Relaxed crystal structures

FeBe2H6 (Fm-3m), relaxed in PBE:
{"group": "Fm-3m", "cell": {"a": 5.73}, "sites": [["Fe", "4a", 0, 0, 0], ["Be", "8c", 0.25, 0.25, 0.25], ["H", "24e", 0.2634, 0, 0]]}

ZrBe2H2 (P-3m1), relaxed in PBE:
{"group": "P-3m1", "cell": {"a": 3.694, "c": 3.56}, "sites": [["Zr", "1a", 0, 0, 0], ["Be", "2d", "1/3", "2/3", 0.4923], ["H", "2d", "1/3", "2/3", 0.0643]]}

ScBH (R-3m), relaxed in PBE:
{"group": "R-3m", "cell": {"a": 3.198, "c": 19.196}, "sites": [["Sc", "6c", 0, 0, 0.091], ["B", "6c", 0, 0, 0.335], ["H", "6c", 0, 0, 0.1981]]}

MgTiB2H2 (R3m), relaxed in PBE:
{"group": "R3m", "cell": {"a": 3.07, "c": 18.466}, "sites": [["Ti", "3a", 0, 0, 0.083], ["Mg", "3a", 0, 0, 0.9], ["B", "3a", 0, 0, 0.3331], ["B", "3a", 0, 0, 0.6617], ["H", "3a", 0, 0, 0.183], ["H", "3a", 0, 0, 0.7885]]}

LiNiH3 (Pm-3m), relaxed in PBE:
{"group": "Pm-3m", "cell": {"a": 3.247}, "sites": [["Li", "1a", 0, 0, 0], ["Ni", "1b", 0.5, 0.5, 0.5], ["H", "3c", 0, 0.5, 0.5]]}

Sc3B2H4 (R-3m), relaxed in PBE:
{"group": "R-3m", "cell": {"a": 3.239, "c": 27.534}, "sites": [["Sc", "3a", 0, 0, 0], ["Sc", "6c", 0, 0, 0.4368], ["B", "6c", 0, 0, 0.168], ["H", "6c", 0, 0, 0.0738], ["H", "6c", 0, 0, 0.3607]]}
